Relaxed surfaces of CaZrGe2O7 (C2/c)

Miller indices refer to the conventional cell with roughly a = 7.0 Å, b = 8.9 Å, c = 9.9 Å, beta = 102.5°. A slab's termination, or an adsorbate's site, needn't be the most stable one. Unless it was free, the lattice is the bulk crystal's, which may come from another functional.

A (110) slab (4 Ca, 8 Ge, 28 O and 4 Zr atoms), relaxed in r2SCAN with the first 18 atoms held:
44
Lattice="5.6699 0 0 -1.2516 9.7245 0 0 0 24.8586" pbc="T T F"
O 1.099 8.228 10.31
Ge 0.443 4.203 10.925
Ge -0.279 9.053 10.998
Ca 3.232 2.158 11.339
Zr 2.481 7.004 11.434
O 0.982 5.6 11.823
O 4.313 7.929 11.806
O 1.464 0.719 11.932
O 5.237 3.088 11.946
O 3.396 5.719 12.913
O 1.499 8.089 12.927
O 1.98 3.208 13.036
O 4.319 0.878 13.052
Zr 0.481 1.804 13.425
Ca -0.27 6.65 13.52
Ge 2.52 4.604 13.934
Ge 1.99 9.479 13.861
O 1.863 0.579 14.549
O 2.918 9.297 7.331
O 3.071 4.532 7.594
O 0.547 1.842 7.692
O -0.302 6.486 7.777
Ca 1.517 7.707 8.095
Zr 2.173 2.885 8.237
Ge 4.963 0.722 8.282
Ge 4.174 5.579 8.552
O 3.602 1.751 8.932
O 2.971 6.504 9.5
O 4.873 4.436 9.715
O 5.629 0.053 9.764
O 1.784 3.448 10.089
O 1.178 5.359 14.77
O 3.759 4.371 15.143
O 3.004 8.755 15.094
O -0.009 2.304 15.359
O -0.639 7.057 15.927
Ge 4.459 3.229 16.307
Zr 0.79 5.922 16.622
Ge 3.669 8.085 16.576
Ca 1.445 1.1 16.764
O 3.264 2.321 17.081
O 2.416 6.965 17.167
O -0.108 4.275 17.264
O 4.463 9.235 17.528

A (10-1) slab (8 Ca, 16 Ge, 56 O and 8 Zr atoms), relaxed in r2SCAN with the first 38 atoms held:
88
Lattice="8.9892 0 0 0 10.7486 0 0 0 27.3518" pbc="T T F"
O 6.01 5.144 11.429
O 7.474 10.518 11.429
O 4.585 2.588 11.916
O 8.898 7.962 11.916
Ge 4.555 4.332 11.979
Ge 8.929 9.706 11.979
Ca 2.68 1.22 12.134
Zr 6.151 1.22 12.134
Ca 1.814 6.594 12.134
Zr 7.333 6.594 12.134
Ge 8.929 3.482 12.289
Ge 4.555 8.856 12.289
O 8.898 5.226 12.353
O 4.585 10.6 12.353
O 7.474 2.67 12.84
O 6.01 8.044 12.84
O 1.361 2.84 13.077
O 3.133 8.214 13.077
O 4.495 4.688 13.676
O 0 10.062 13.676
O 5.856 1.162 14.275
O 7.628 6.537 14.275
O 2.979 1.332 14.512
O 1.516 6.706 14.512
O 0.091 4.151 14.999
O 4.404 9.525 14.999
Ge 4.434 0.52 15.062
Ge 0.061 5.895 15.062
Zr 1.656 2.782 15.217
Ca 7.175 2.782 15.217
Zr 2.838 8.157 15.217
Ca 6.309 8.157 15.217
O 0.091 1.414 15.436
Ge 4.434 5.044 15.372
O 4.404 6.788 15.436
Ge 0.061 10.419 15.372
O 2.979 4.233 15.923
O 1.516 9.607 15.923
O 8.355 6.518 7.609
O 2.996 9.257 8.342
O 5.846 9.009 8.439
O 0.384 1.104 8.543
O 7.639 3.419 8.456
O 1.603 3.806 8.468
Ca 6.588 5.363 8.544
O 4.198 6.557 8.49
Ge 0.172 2.866 8.94
Ge 4.383 8.299 8.908
Ge 8.871 7.269 9.031
Ca 7.266 10.512 8.96
O 4.484 3.778 9.068
O 0.119 9.062 9.087
Zr 2.786 5.219 9.173
Zr 1.666 10.408 9.193
Ge 4.471 2.206 9.701
O 1.425 6.588 9.717
O 3.07 1.226 9.79
O 5.92 1.341 10.009
O 7.54 6.792 10.117
O 0.322 2.779 10.72
O 4.138 8.268 10.675
O 3.105 4.911 11.193
O 1.377 10.354 11.225
O 5.872 4.396 16.127
O 7.599 9.84 16.159
O 4.817 1.223 16.631
O 8.633 6.483 16.676
O 3.045 7.959 17.234
O 1.425 2.66 17.342
O 7.565 2.776 17.562
O 5.919 8.163 17.635
Ge 8.966 1.796 17.65
Zr 6.161 4.342 18.159
Zr 7.281 9.532 18.179
O 8.979 0.224 18.284
O 4.613 5.689 18.265
Ge 4.377 7.482 18.321
Ge 4.667 1.136 18.412
Ca 2.771 4.238 18.392
Ge 8.877 6.452 18.444
O 4.879 2.898 18.809
Ca 2.094 9.387 18.808
O 6.098 0.196 18.884
O 3.145 0.583 18.896
O 1.351 5.741 18.913
O 8.693 8.193 18.862
O 7.491 5.493 19.01
O 3.861 8.233 19.742

A (112) slab (8 Ca, 16 Ge, 56 O and 8 Zr atoms), relaxed in r2SCAN with the first 40 atoms held:
88
Lattice="5.6699 0 0 1.6602 15.8226 0 0 0 27.5542" pbc="T T F"
O 3.128 6.651 11.29
Ca 4.688 4.836 11.447
Zr 5.393 12.67 11.505
O 4.011 14.332 11.52
Ge 4.697 1.357 11.648
Ge 5.431 9.21 11.693
O 6.307 10.722 11.708
O 5.775 2.731 11.825
O 0 0 12.117
O 0.83 7.911 12.117
O 1.555 13.092 12.409
O 1.023 5.1 12.526
Ge 1.899 6.613 12.541
Ge 2.633 14.465 12.586
O 3.319 1.491 12.714
Zr 1.937 3.152 12.729
Ca 2.642 10.987 12.787
O 4.202 9.172 12.944
O 4.41 12.443 13.336
O 3.436 4.444 13.403
O 2.438 7.019 14.151
O 3.124 14.843 14.218
O 1.672 2.291 14.61
Ca 3.232 0.476 14.767
Zr 3.937 8.311 14.825
O 2.555 9.973 14.84
Ge 3.975 4.851 15.013
O 4.851 6.363 15.029
Ge 4.902 12.821 14.968
O 5.979 14.194 15.145
O 5.044 3.552 15.437
O 5.874 11.463 15.437
O 5.769 8.733 15.73
O 5.237 0.741 15.846
Ge 0.443 2.253 15.862
Ge 1.177 10.106 15.907
O 3.523 12.954 16.034
Zr 2.141 14.616 16.049
Ca 1.186 6.628 16.107
O 2.747 4.813 16.265
O 5.912 15.099 7.613
O 4.975 7.345 7.668
O 3.584 2.651 8.027
O 1.552 4.779 8.132
O 5.007 11.222 8.068
Ca 6.252 9.425 8.177
O 2.503 12.627 8.233
Zr 5.004 1.192 8.29
Ge 6.143 6.168 8.409
Ge 7.051 13.96 8.486
O 1.703 7.353 8.74
O 0.913 2.221 8.752
O 2.729 9.671 8.818
O 2.34 15.393 8.828
Ge 3.542 11.237 8.937
Ge 2.252 3.333 8.96
Zr 3.599 7.526 9.35
Ca 4.342 15.075 9.439
O 4.887 5.782 9.549
O 5.986 13.524 9.799
O 4.119 0.955 10.052
O 4.947 8.842 10.079
O 2.701 3.516 10.67
O 3.806 11.578 10.676
O 3.173 7.948 16.885
O 3.729 15.708 16.878
O 0.927 2.621 17.475
O 1.756 10.508 17.502
O 1.548 13.762 17.755
O 0.987 5.681 18.005
Ca 3.192 12.211 18.115
Zr 2.275 3.938 18.204
Ge 2.333 0.227 18.617
Ge 3.622 8.13 18.594
O 3.145 1.793 18.736
O 5.194 11.892 18.726
O 4.171 4.11 18.814
O 4.961 9.242 18.802
Ge 5.401 5.295 19.146
Ge 6.153 13.326 19.068
Zr 6.54 10.272 19.264
O 5.032 14.659 19.321
Ca 5.292 2.038 19.377
O 4.322 6.684 19.422
O 0.867 0.241 19.486
O 2.29 8.812 19.527
O 0.9 4.118 19.887
O 1.622 12.187 19.941

A (133) slab (12 Ca, 24 Ge, 84 O and 12 Zr atoms), relaxed in r2SCAN with the first 46 atoms held:
132
Lattice="11.3014 0 0 1.6913 13.1939 0 0 0 26.7907" pbc="T T F"
Ge 1.563 10.238 11.29
O 3.075 9.416 11.505
Ge 4.587 8.594 11.721
O 1.406 3.916 11.914
O 4.028 4.305 11.941
Zr 2.417 5.745 11.899
O 8.107 4.333 11.974
O 7.142 7.49 11.974
O 4.122 6.936 12.059
Ca 5.996 5.446 12.216
O 11.873 6.814 12.252
Ge 3.84 2.621 12.37
O 5.401 1.875 12.504
Ge 6.961 1.129 12.639
O 11.921 10.13 12.757
Ca 6.497 11.498 12.793
O 5.351 9.454 13.034
O 8.37 10.008 12.95
O 4.386 12.611 13.034
Zr 10.075 11.199 13.109
O 8.465 12.639 13.068
O 11.087 13.028 13.094
Ge 7.906 8.35 13.288
O 9.418 7.528 13.503
Ge 10.93 6.705 13.719
O 7.748 2.027 13.912
O 10.37 2.416 13.938
Zr 8.76 3.857 13.897
O 3.148 2.444 13.972
O 2.183 5.601 13.972
O 10.465 5.048 14.056
Ca 1.037 3.558 14.213
O 6.914 4.926 14.25
Ge 10.183 0.732 14.367
O 2.133 13.18 14.502
Ge 3.693 12.435 14.637
O 6.962 8.241 14.755
Ca 1.538 9.609 14.791
O 3.412 8.119 14.948
O 11.693 7.565 15.032
O 10.728 10.722 15.032
Zr 5.117 9.31 15.107
O 3.506 10.751 15.066
O 6.128 11.14 15.092
Ge 2.947 6.461 15.285
O 4.459 5.639 15.501
O 2.436 0.422 6.517
O 2.492 11.14 7.533
Ge 3.786 12.358 7.579
O 12.178 7.579 7.829
O 3.731 5.886 7.915
O 6.923 7.892 8.023
Zr 12.487 9.687 8.048
O 5.356 11.445 7.986
Ca 5.223 9.198 8.072
Ca 3.113 1.942 8.198
O 10.628 10.475 8.218
O 3.111 8.619 8.312
O 5.042 3.351 8.432
Ge 2.451 7.021 8.48
O 8.423 0.675 8.639
Ge 4.971 4.99 8.781
O 5.21 0.606 8.86
O 1.995 0.044 9.113
O 1.602 3.247 9.098
Zr 7.008 1.697 9.168
O 7.767 3.569 9.248
O 7.845 11.067 9.187
Ge 6.455 12.153 9.226
Ge 9.473 10.47 9.563
Zr 7.416 7.6 9.794
O 5.948 5.813 9.892
O 8.934 6.105 9.917
O 1.978 6.371 10.024
O 9.157 8.792 9.991
O 12.165 9.321 9.992
Ca 10.95 7.239 10.089
Ge 8.81 4.412 10.323
O 5.56 8.736 10.268
O 10.414 3.785 10.437
Ca 9.695 0.189 10.514
Ge 0.716 3.023 10.525
O 5.601 12.075 10.75
O 1.938 11.89 10.921
O 10.157 11.333 10.957
O 7.679 1.304 11.083
O 0.371 1.366 11.075
Zr 3.661 13.155 11.075
O 3.048 1.692 11.166
Zr 3.797 1.767 15.726
Ge 5.966 4.895 15.718
O 5.421 0.545 15.799
O 2.707 0.117 15.989
O 9.554 0.593 15.986
O 2.017 2.916 16.23
O 8.662 3.679 16.155
Ca 7.542 1.517 16.44
Ge 6.922 12.038 16.395
O 5.25 3.391 16.559
O 8.652 11.722 16.578
Ge 10.094 10.728 16.665
O 2.014 6.367 16.78
Ca 7.936 7.852 16.768
O 9.724 6.281 16.941
O 6.761 5.766 17.014
O 5.594 8.683 17.009
O 9.857 9.045 17.107
O 1.546 9.258 17.113
Zr 11.404 7.519 17.161
Ge 9.472 4.608 17.411
Ge 1.197 2.961 17.753
O 11.136 4.062 17.828
O 11.171 11.51 17.78
Zr 10.199 0.191 17.863
O 3.94 1.653 17.938
O 6.091 11.798 17.861
Ge 2.549 10.026 18.217
O 0.737 1.357 18.27
Ge 4.27 3.3 18.252
Ca 4.371 12.999 18.315
O 8.759 1.165 18.413
Ge 5.125 8.028 18.529
O 2.548 11.666 18.588
O 2.576 3.81 18.693
O 4.549 6.397 18.767
O 8.45 4.725 18.858
Zr 6.641 5.531 18.977
Ca 2.337 6.083 18.959
O 11.864 7.24 18.966
O 3.741 9.062 19.086
O 6.735 7.592 19.209
O 5.434 3.921 19.34

A (011) slab (8 Ca, 16 Ge, 56 O and 8 Zr atoms), relaxed in r2SCAN with the first 40 atoms held:
88
Lattice="6.9128 0 0 -2.0531 13.1424 0 0 0 27.5428" pbc="T T F"
O 4.393 5.425 11.329
O -0.09 11.872 11.461
Zr -0.513 9.838 11.701
Ca 3.97 3.159 11.816
Ge 4.104 12.434 11.78
Ge 1.674 5.779 11.869
O 5.115 8.222 11.999
O 2.397 1.514 12.082
O 0 6.148 12.132
O 2.43 12.72 12.132
O 4.516 10.783 12.182
O 1.798 4.075 12.265
Ge 5.239 6.518 12.395
Ca 2.943 9.138 12.448
Ge 0.756 13.006 12.484
Zr 0.513 2.459 12.563
O 0.09 0.425 12.803
O 2.519 6.872 12.935
O 0.772 9.645 13.333
O 5.543 3 13.475
O 4.826 6.223 14.068
O 0.632 12.721 14.21
O 0.937 2.35 14.608
O 3.367 8.797 14.74
Zr 2.943 6.764 14.98
Ca 0.513 0.085 15.095
Ge 5.131 2.705 15.148
Ge 0.648 9.359 15.059
O 1.658 5.148 15.278
O 3.456 3.074 15.411
O -1.027 9.645 15.411
O 3.8 11.582 15.36
O 5.255 1 15.544
O 1.06 7.709 15.461
Ge 1.782 3.443 15.674
Ca -0.513 6.064 15.727
Ge 4.212 9.932 15.762
Zr 1.917 12.527 15.842
O 1.493 10.494 16.082
O 5.976 3.798 16.214
O 4.392 12.091 7.47
O 2.667 5.509 7.701
O 0.385 8.502 8.142
O 5.284 1.642 8.303
O 0.954 2.758 8.382
Ca 0.594 6.141 8.365
O 2.836 0.583 8.513
Zr 3.003 12.751 8.475
O 3.29 8.867 8.637
O 1.57 11.173 8.604
O 5.767 4.501 8.652
Ge 2.508 2.206 8.79
Ge 5.024 8.667 8.843
Ca -0.717 12.033 8.846
O 5.245 6.995 8.873
Ge 1.6 9.453 8.967
Ge 6.198 2.881 9.073
Zr 3.825 5.433 9.147
O 3.454 3.329 9.617
O -1.277 9.99 9.716
O 4.272 12.7 10.071
O 2.006 6.045 10.18
O 1.295 9.301 10.715
O 6.308 2.648 10.823
O 4.061 6.574 16.72
O 0.109 13.064 16.828
O 1.45 3.178 17.363
O 4.044 9.665 17.472
O 2.68 12.376 17.827
O 0.003 5.894 17.926
Zr -0.369 3.789 18.396
Ge 4.171 6.341 18.47
Ge -0.197 12.912 18.575
Ge 5.345 0.556 18.7
O 5.124 2.228 18.67
Ca 2.121 10.332 18.696
Ge 0.948 7.017 18.753
O 0.166 0.356 18.906
O 4.602 4.721 18.891
O -0.166 11.192 18.938
O 0.621 8.64 19.03
Zr 5.313 9.614 19.068
Ca 2.862 3.082 19.178
O 2.503 6.465 19.161
O 5.086 7.581 19.24
O 3.071 0.721 19.401
O 0.789 3.714 19.842
O 3.924 10.274 20.073

A (11-2) slab (6 Ca, 12 Ge, 42 O and 6 Zr atoms), relaxed in r2SCAN with the first 24 atoms held:
66
Lattice="5.6699 0 0 1.5066 13.3793 0 0 0 28.3554" pbc="T T F"
O 0.895 3.409 11.803
O 6.077 8.057 12.626
O 2.542 1.624 12.826
Ge 3.771 0.377 12.94
O 4.109 4.442 12.926
Ge 1.786 7.015 12.887
O 2.325 11.257 12.992
Ca 5.991 10.218 13.385
Zr 2.277 3.595 13.454
O 1.294 5.441 13.459
O 4.739 12.207 13.538
O 4.84 0.955 14.178
O 2.758 7.644 14.178
O 0.778 3.081 14.818
O 4.222 9.848 14.897
Zr 3.239 11.694 14.901
Ca 5.196 5.071 14.97
Ge 0.239 1.533 15.416
O 3.191 4.032 15.363
O 1.407 10.847 15.429
O 1.467 0.286 15.529
Ge 3.731 8.274 15.469
O 5.109 7.232 15.729
O 4.621 11.879 16.553
O 1.968 8.433 8.535
O 2.825 4.113 8.642
O 4.65 1.228 8.75
O 5.927 11.232 8.817
Ge 3.465 2.598 9.137
Ca 1.818 6.23 9.227
Ge 6.582 9.609 9.206
O 2.301 1.282 9.418
O 5.19 8.491 9.494
Zr 5.172 12.98 9.56
O 3.451 12.28 10.491
O 4.372 2.991 10.627
O 5.456 5.865 10.71
Ca 0.648 1.386 10.815
O 1.543 10.034 10.835
Zr 4.615 7.831 11.183
O 4.526 0.022 11.377
O 2.734 6.958 11.393
Ge 2.958 10.892 11.429
Ge 5.119 4.322 11.497
O 4.228 9.731 11.773
O 1.289 5.558 16.583
Ge 2.558 4.397 16.926
Ge 6.067 10.966 16.858
O 5.153 1.888 16.978
O 2.782 8.331 16.962
Zr 0.901 7.457 17.173
Ca 3.361 0.523 17.54
O 3.973 5.255 17.52
O 5.73 9.424 17.645
O 6.815 12.298 17.728
O 2.065 3.009 17.864
Zr 0.344 2.309 18.795
O 1.708 0.627 18.937
O 5.996 6.798 18.861
Ge 4.604 5.68 19.149
Ca 3.698 9.059 19.129
Ge 2.051 12.691 19.219
O 5.259 4.057 19.538
O 5.03 0.682 19.605
O 2.692 11.176 19.713
O 3.549 6.856 19.821

A (001) slab (8 Ca, 16 Ge, 56 O and 8 Zr atoms), relaxed in r2SCAN with the first 48 atoms held:
88
Lattice="6.9128 0 0 0 8.9892 0 0 0 34.1946" pbc="T T F"
Zr 3.97 1.656 12.304
Ca 0.513 2.68 12.304
Zr 0.513 6.151 12.304
Ca 3.97 7.175 12.304
O 2.086 1.361 13.322
O 5.255 2.979 13.278
O 5.543 5.856 13.322
O 1.798 7.474 13.278
O 4.393 0.091 13.623
O 0.937 4.585 13.623
Ge 5.131 4.434 14.251
Ge 1.674 8.929 14.251
O 0 0 14.7
O 3.456 4.495 14.7
Ge 5.239 0.061 15.15
Ge 1.782 4.555 15.15
O 5.976 4.404 15.778
O 2.519 8.898 15.778
O 5.115 1.516 16.123
O 1.37 3.133 16.079
O 1.658 6.01 16.123
O 4.826 7.628 16.079
Ca 2.943 1.814 17.097
Zr 6.4 2.838 17.097
Ca 6.4 6.309 17.097
Zr 2.943 7.333 17.097
O 0.772 1.516 18.072
O 4.516 3.133 18.116
O 4.228 6.01 18.072
O 1.06 7.628 18.116
O 6.823 4.404 18.417
O 3.367 8.898 18.417
Ge 0.648 0.061 19.045
Ge 4.104 4.555 19.045
O 5.886 0 19.494
O 2.43 4.495 19.494
Ge 0.756 4.434 19.943
Ge 4.212 8.929 19.943
O 1.493 0.091 20.572
O 4.949 4.585 20.572
O 3.8 1.361 20.872
O 0.632 2.979 20.916
O 0.343 5.856 20.872
O 4.088 7.474 20.916
Zr 1.917 1.656 21.891
Ca 5.373 2.68 21.891
Zr 5.373 6.151 21.891
Ca 1.917 7.175 21.891
Ca 1.582 6.125 7.722
O 2.983 1.162 8.209
O 6.501 5.75 8.33
O 2.992 7.327 8.677
O 6.714 2.927 8.752
O 2.315 4.264 8.764
O 5.435 8.876 8.918
Zr 1.641 2.241 9.152
Ge 3.672 8.804 9.151
Ge 6.238 4.495 9.44
O 1.007 0.633 10.124
Ge 2.997 4.568 10.344
O 4.713 4.585 10.324
Ge 6.306 0.059 10.421
O 3.595 0.105 10.927
O 0.278 4.568 10.949
O 2.635 2.89 11.003
O 6.283 7.557 11.349
O 5.785 1.415 11.403
O 2.464 5.829 11.38
O 6.879 1.335 22.814
O 3.059 3.062 22.846
O 3.558 5.91 22.792
O 2.152 0.073 23.246
O 6.708 7.385 23.192
O 5.748 4.6 23.268
Ge 3.036 4.554 23.774
O 4.63 0.09 23.871
Ge 6.346 0.074 23.851
O 1.423 5.128 24.07
Ge 3.105 0 24.755
Ge 5.671 4.309 25.043
Zr 0.789 6.735 25.043
O 3.907 4.381 25.276
O 2.629 7.422 25.442
O 0.115 8.758 25.431
O 6.351 2.833 25.518
O 2.842 1.255 25.864
O 6.36 5.657 25.985
Ca 0.848 1.631 26.473

A (010) slab (6 Ca, 12 Ge, 42 O and 6 Zr atoms), relaxed in r2SCAN:
66
Lattice="6.9128 0 0 -2.0531 9.5873 0 0 0 27.638" pbc="T T F"
O 1.179 0.967 7.566
Ca -0.513 2.397 7.586
O 4.707 3.827 7.566
O 0.227 6.17 7.941
O 3.606 8.211 7.941
Zr -1.54 7.19 8.089
O 3.442 0.183 9.039
O 2.444 4.611 9.039
Ge 1.727 0.497 9.105
Ge 4.159 4.297 9.105
Ge 0.86 5.245 9.295
Ge 2.974 9.136 9.295
O 5.921 1.057 9.422
O -0.035 3.736 9.422
O 4.787 5.959 9.454
O -0.954 8.422 9.454
O 1.383 1.428 10.559
O 4.503 3.366 10.559
O 0.741 6.18 10.787
O 3.092 8.201 10.787
Zr -0.513 2.397 10.934
Ca -1.54 7.19 11.31
Ca 2.943 2.397 11.946
Zr 1.917 7.19 12.166
O 5.115 1.436 12.289
O 0.771 3.358 12.289
O 3.78 6.179 12.493
O 0.053 8.202 12.493
Ge 5.232 0.449 13.728
Ge 0.654 4.345 13.728
O 1.48 5.875 13.745
O 2.353 8.506 13.745
O 0 0 13.819
O -1.027 4.794 13.819
O 2.506 1.082 13.893
O 3.38 3.712 13.893
Ge 4.205 5.243 13.91
Ge -0.372 9.138 13.91
O 4.806 1.386 15.145
O 1.08 3.408 15.145
O 4.089 6.229 15.349
O -0.256 8.152 15.349
Zr 2.943 2.397 15.472
Ca 1.917 7.19 15.692
Ca -0.513 2.397 16.328
Zr -1.54 7.19 16.704
O 1.767 1.387 16.851
O 4.119 3.407 16.851
O 0.357 6.221 17.079
O 3.476 8.16 17.079
O 5.814 1.165 18.184
O 0.072 3.629 18.184
O 4.895 5.851 18.216
O -1.062 8.53 18.216
Ge 1.886 0.451 18.343
Ge 4 4.342 18.343
Ge 0.7 5.291 18.533
Ge 3.133 9.09 18.533
O 2.415 4.977 18.599
O 1.418 9.404 18.599
Zr -0.513 2.397 19.549
O 1.254 1.377 19.697
O 4.632 3.417 19.697
O 0.152 5.761 20.073
Ca -1.54 7.19 20.053
O 3.681 8.62 20.073
